Relaxed structures from a DFT study of one Sn atom on free-standing pristine hexagonal bilayer SiO2

They can include metastable forms and reference structures, such as a clean host or a free molecule. Learned potentials proposed many of the starting structures, and made any amorphous part.

A slab (56 O, 28 Si and 1 Sn atoms), relaxed in r2SCAN+rVV10:
85
Lattice="13.1546 4.5569 0 -10.5236 9.1137 0 0 0 18" pbc="T T F"
O -1.328 2.299 6.505
O 1.306 2.265 6.505
O 3.934 2.296 6.497
O -5.242 4.557 6.493
O 0.019 4.556 6.496
O 5.28 4.557 6.493
O 10.54 4.557 6.504
O -6.589 6.819 6.496
O -1.327 6.817 6.494
O 3.935 6.819 6.493
O 9.198 6.817 6.495
O -3.958 6.855 6.493
O 1.304 6.853 6.494
O 6.566 6.853 6.493
O -7.87 9.115 6.505
O -2.61 9.114 6.493
O 2.65 9.115 6.496
O -3.958 11.374 6.494
O -1.326 11.411 6.496
O 1.303 11.371 6.505
O 3.937 11.407 6.505
Si 2.629 1.519 7.037
Si -0.001 3.038 7.037
Si 5.261 3.038 7.031
Si -5.263 6.077 7.03
Si -0.001 6.076 7.03
Si 5.261 6.076 7.029
Si 10.523 6.075 7.036
Si -7.894 7.596 7.037
Si -2.632 7.595 7.029
Si 2.63 7.595 7.03
Si 7.892 7.595 7.029
Si -2.632 10.633 7.03
Si 2.63 10.633 7.037
Si 0 12.152 7.037
O 5.264 3.04 8.643
O -5.259 6.075 8.642
O -0.001 6.08 8.643
O 5.26 6.076 8.641
O 10.504 6.085 8.649
O -2.632 7.596 8.641
O 2.63 7.591 8.643
O 7.888 7.596 8.642
O -2.635 10.631 8.643
O 2.647 1.531 8.651
O -0.002 3.059 8.65
O -7.875 7.585 8.65
O 2.631 10.612 8.65
O -0.019 12.14 8.65
Si 2.639 1.527 10.252
Si -0.003 3.049 10.251
Si 5.265 3.042 10.254
Si -5.257 6.074 10.253
Si -0.002 6.082 10.253
Si 5.26 6.076 10.252
Si 10.511 6.08 10.25
Si -7.883 7.591 10.251
Si -2.632 7.595 10.253
Si 2.631 7.589 10.254
Si 7.886 7.597 10.253
Si -2.637 10.629 10.254
Si 2.632 10.621 10.251
Si -0.01 12.144 10.251
O -1.341 2.317 10.828
O 1.335 2.318 10.829
O 3.949 2.285 10.795
O 6.576 2.279 10.793
O -0.006 4.563 10.794
O 5.267 4.559 10.792
O 10.476 4.555 10.828
O -6.57 6.837 10.794
O -3.942 6.829 10.791
O -1.314 6.843 10.791
O 1.315 6.835 10.793
O 3.943 6.829 10.791
O 6.572 6.84 10.791
O 9.2 6.835 10.793
O -7.849 9.116 10.829
O -2.64 9.113 10.792
O 2.633 9.108 10.794
O 7.891 9.114 10.791
O -1.32 11.385 10.794
O 1.294 11.353 10.829
O 3.97 11.353 10.828
Sn -0.001 0 11.507

A slab (56 O, 28 Si and 1 Sn atoms), relaxed in r2SCAN+rVV10:
85
Lattice="13.1546 4.5569 0 -10.5236 9.1137 0 0 0 18" pbc="T T F"
O -1.307 2.304 5.485
O 1.324 2.285 5.487
O 3.955 2.305 5.487
O 6.585 2.285 5.484
O -5.237 4.573 5.487
O 0.026 4.573 5.487
O 5.287 4.573 5.486
O 10.548 4.573 5.496
O -6.569 6.841 5.484
O -1.308 6.841 5.487
O 3.955 6.842 5.483
O 9.216 6.841 5.484
O -3.939 6.862 5.487
O 1.322 6.863 5.484
O 6.585 6.861 5.487
O -7.868 9.131 5.484
O -2.604 9.13 5.485
O 2.658 9.131 5.496
O -1.308 11.42 5.496
O 1.323 11.398 5.466
O 3.955 11.418 5.495
Si 2.645 1.535 6.024
Si 0.014 3.054 6.024
Si 5.276 3.054 6.023
Si -5.248 6.092 6.023
Si 0.014 6.092 6.024
Si 5.275 6.092 6.023
Si 10.538 6.095 6.024
Si -7.876 7.613 6.023
Si -2.617 7.611 6.024
Si 2.645 7.608 6.023
Si 7.907 7.611 6.023
Si -2.62 10.647 6.024
Si 2.639 10.652 6.02
Si 0.019 12.165 6.02
O 2.645 1.534 7.635
O 0.012 3.054 7.635
O 5.278 3.054 7.634
O -5.251 6.092 7.635
O 0.015 6.093 7.635
O 5.274 6.093 7.634
O 10.537 6.1 7.635
O -7.872 7.615 7.634
O -2.618 7.612 7.635
O 2.646 7.603 7.634
O 7.909 7.609 7.634
O -2.624 10.646 7.635
O 2.609 10.671 7.634
O 0.051 12.147 7.635
Si 2.645 1.537 9.247
Si 0.015 3.055 9.247
Si 5.276 3.055 9.247
Si -5.248 6.091 9.247
Si 0.013 6.092 9.247
Si 5.276 6.092 9.246
Si 10.539 6.099 9.246
Si -7.873 7.616 9.246
Si -2.618 7.61 9.247
Si 2.644 7.604 9.246
Si 7.906 7.61 9.247
Si -2.623 10.645 9.246
Si 2.652 10.645 9.241
Si 0.007 12.172 9.242
O -1.295 2.287 9.784
O 1.336 2.307 9.781
O 3.967 2.286 9.782
O 6.597 2.306 9.784
O -5.261 4.572 9.781
O 0.002 4.574 9.782
O 5.264 4.574 9.781
O 10.529 4.574 9.768
O -3.927 6.839 9.782
O 1.335 6.84 9.783
O 6.597 6.84 9.781
O -6.557 6.861 9.784
O -1.296 6.862 9.781
O 3.967 6.863 9.784
O 9.227 6.861 9.784
O -7.888 9.132 9.784
O -2.632 9.128 9.784
O 2.631 9.129 9.768
O -1.295 11.395 9.768
O 1.336 11.419 9.82
O 3.965 11.403 9.768
Sn 1.352 11.444 12.534

A slab (56 O, 28 Si and 1 Sn atoms), relaxed in r2SCAN+rVV10:
85
Lattice="13.1546 4.5569 0 -10.5236 9.1137 0 0 0 18" pbc="T T F"
O -1.323 2.265 5.507
O 1.308 2.304 5.478
O 3.939 2.263 5.508
O 6.57 2.302 5.495
O -0.043 4.562 5.508
O 5.22 4.562 5.497
O 10.483 4.562 5.497
O -3.955 6.821 5.499
O 1.309 6.82 5.497
O 6.57 6.821 5.499
O -6.585 6.86 5.496
O -1.324 6.86 5.496
O 3.939 6.86 5.499
O 9.201 6.861 5.497
O -7.933 9.12 5.507
O -2.672 9.119 5.498
O 2.59 9.118 5.499
O 7.851 9.119 5.499
O -1.323 11.378 5.498
O 1.308 11.416 5.499
O 3.938 11.378 5.497
Si 2.607 1.527 6.032
Si -0.014 3.04 6.032
Si 5.246 3.045 6.036
Si -5.281 6.081 6.035
Si -0.019 6.084 6.035
Si 5.244 6.081 6.036
Si 10.502 6.079 6.036
Si -7.912 7.597 6.036
Si -2.65 7.6 6.035
Si 2.612 7.599 6.036
Si 7.874 7.6 6.036
Si -2.65 10.638 6.035
Si 2.612 10.637 6.036
Si -0.019 12.156 6.035
O 2.575 1.545 7.646
O 0.017 3.022 7.646
O 5.251 3.047 7.646
O -5.284 6.083 7.647
O -0.02 6.089 7.646
O 5.244 6.08 7.647
O 10.499 6.078 7.646
O -7.911 7.595 7.647
O -2.649 7.598 7.646
O 2.611 7.598 7.647
O 7.877 7.6 7.647
O -2.652 10.638 7.646
O 2.613 10.638 7.647
O -0.019 12.158 7.647
Si 2.619 1.52 9.254
Si -0.027 3.046 9.253
Si 5.25 3.047 9.258
Si -5.282 6.082 9.259
Si -0.019 6.088 9.258
Si 5.244 6.082 9.26
Si 10.5 6.076 9.258
Si -7.914 7.594 9.258
Si -2.651 7.6 9.259
Si 2.613 7.599 9.26
Si 7.875 7.601 9.259
Si -2.649 10.637 9.258
Si 2.611 10.636 9.259
Si -0.019 12.155 9.259
O -1.297 2.217 9.78
O 3.963 2.226 9.777
O 6.593 2.339 9.795
O 1.336 2.352 9.831
O -0.089 4.563 9.777
O 5.181 4.563 9.794
O 10.436 4.56 9.794
O -3.934 6.785 9.792
O 1.329 6.784 9.794
O 6.593 6.785 9.793
O -6.564 6.899 9.794
O -1.304 6.897 9.795
O 3.962 6.898 9.792
O 9.224 6.9 9.794
O -7.986 9.119 9.781
O -2.716 9.118 9.792
O 2.546 9.118 9.793
O 7.808 9.12 9.792
O -1.301 11.338 9.792
O 3.959 11.338 9.794
O 1.328 11.452 9.792
Sn 1.49 2.624 12.522

A slab (56 O, 28 Si and 1 Sn atoms), relaxed in r2SCAN+rVV10:
85
Lattice="13.1546 4.5569 0 -10.5236 9.1137 0 0 0 18" pbc="T T F"
O -1.343 2.278 6.844
O 1.322 2.259 6.843
O 3.946 2.329 6.823
O -6.567 6.815 6.818
O -1.315 6.815 6.847
O 1.309 6.843 6.845
O 3.933 6.839 6.846
O 9.187 6.842 6.817
O -1.325 11.357 6.822
O 1.3 11.4 6.842
O 3.965 11.406 6.844
O 0.014 4.538 6.887
O -5.253 4.558 6.854
O 5.288 4.574 6.854
O 10.424 4.551 6.872
O -3.939 6.824 6.851
O 6.558 6.865 6.851
O -7.781 9.12 6.875
O -2.639 9.097 6.854
O 2.631 9.132 6.888
O -3.952 11.385 6.856
Si 2.664 1.534 7.387
Si -0.005 3.006 7.375
Si 5.269 3.054 7.387
Si -5.258 6.073 7.387
Si 0.004 6.071 7.39
Si 5.256 6.091 7.389
Si 10.485 6.078 7.387
Si -7.857 7.593 7.388
Si -2.627 7.58 7.389
Si 2.624 7.6 7.39
Si 7.886 7.599 7.387
Si -2.639 10.617 7.387
Si 2.634 10.665 7.375
Si -0.035 12.138 7.386
Sn -0.001 0 9
O 2.72 1.616 9.001
O -0.004 2.922 9
O 5.266 3.053 9
O -5.257 6.083 9
O 0.011 6.079 9
O 5.241 6.096 9
O 10.421 6.164 8.999
O -7.793 7.505 9.001
O -2.613 7.576 9
O 2.617 7.591 9
O 7.887 7.587 9
O -2.637 10.619 9
O 2.634 10.75 9
O -0.091 12.056 8.999
Si 2.664 1.533 10.614
Si -0.005 3.007 10.625
Si 5.269 3.055 10.613
Si -5.257 6.072 10.613
Si 0.005 6.071 10.61
Si 5.256 6.091 10.612
Si 10.486 6.078 10.612
Si -7.856 7.593 10.613
Si -2.627 7.58 10.612
Si 2.625 7.6 10.61
Si 7.887 7.598 10.613
Si -2.64 10.617 10.613
Si 2.634 10.665 10.625
Si -0.035 12.138 10.613
O 6.581 2.287 11.145
O -0.002 4.539 11.114
O 5.268 4.574 11.147
O 10.41 4.551 11.126
O -3.929 6.807 11.15
O 6.568 6.848 11.15
O -7.794 9.12 11.128
O -2.659 9.097 11.147
O 2.615 9.133 11.113
O 7.884 9.113 11.146
O -1.336 2.266 11.156
O 1.329 2.271 11.157
O 3.954 2.314 11.178
O -6.558 6.828 11.183
O -1.305 6.832 11.154
O 1.319 6.828 11.156
O 3.943 6.856 11.154
O 9.196 6.855 11.182
O -1.317 11.342 11.177
O 1.307 11.412 11.157
O 3.971 11.394 11.157

A slab (56 O and 28 Si atoms), relaxed in r2SCAN+rVV10:
84
Lattice="13.1546 4.5569 0 -10.5236 9.1137 0 0 0 18" pbc="T T F"
O -1.321 2.328 6.852
O 1.31 2.261 6.852
O 3.941 2.328 6.852
O -5.209 4.573 6.852
O 0.052 4.573 6.852
O 5.314 4.573 6.852
O 10.577 4.573 6.852
O -6.583 6.817 6.852
O -1.321 6.818 6.852
O 3.941 6.819 6.852
O 9.203 6.818 6.852
O -3.952 6.885 6.852
O 1.31 6.885 6.852
O 6.572 6.885 6.852
O -7.84 9.13 6.852
O -2.579 9.13 6.852
O 2.683 9.13 6.852
O -3.951 11.376 6.852
O -1.321 11.442 6.852
O 1.31 11.375 6.85
O 3.941 11.442 6.852
Si 2.645 1.535 7.388
Si 0.014 3.054 7.388
Si 5.276 3.054 7.388
Si -5.248 6.092 7.388
Si 0.014 6.092 7.388
Si 5.276 6.092 7.388
Si 10.538 6.092 7.388
Si -7.879 7.611 7.388
Si -2.617 7.611 7.388
Si 2.645 7.611 7.388
Si 7.907 7.611 7.388
Si -2.617 10.649 7.388
Si 2.644 10.649 7.388
Si 0.014 12.168 7.388
O 2.646 1.534 9
O 0.013 3.054 9
O 5.276 3.055 9
O -5.248 6.092 8.999
O 0.014 6.092 9
O 5.276 6.092 9
O 10.538 6.092 9
O -7.879 7.611 9
O -2.618 7.612 9
O 2.644 7.611 9
O 7.907 7.611 8.999
O -2.617 10.649 9
O 2.643 10.65 9
O 0.016 12.167 9
Si 2.645 1.535 10.611
Si 0.014 3.054 10.611
Si 5.276 3.054 10.611
Si -5.248 6.092 10.611
Si 0.014 6.092 10.611
Si 5.276 6.092 10.611
Si 10.538 6.092 10.611
Si -7.879 7.611 10.611
Si -2.617 7.611 10.611
Si 2.644 7.611 10.611
Si 7.907 7.611 10.611
Si -2.617 10.649 10.611
Si 2.644 10.649 10.611
Si 0.015 12.168 10.611
O -1.313 2.314 11.148
O 1.318 2.275 11.147
O 3.949 2.314 11.148
O -5.224 4.573 11.147
O 0.037 4.573 11.148
O 5.298 4.574 11.147
O 10.561 4.573 11.147
O -6.575 6.831 11.147
O -1.313 6.832 11.147
O 3.949 6.833 11.147
O 9.211 6.831 11.147
O -3.944 6.872 11.147
O 1.318 6.871 11.148
O 6.58 6.871 11.147
O -7.856 9.13 11.148
O -2.595 9.13 11.148
O 2.667 9.13 11.147
O -3.943 11.39 11.147
O -1.312 11.428 11.147
O 1.318 11.389 11.15
O 3.948 11.429 11.147
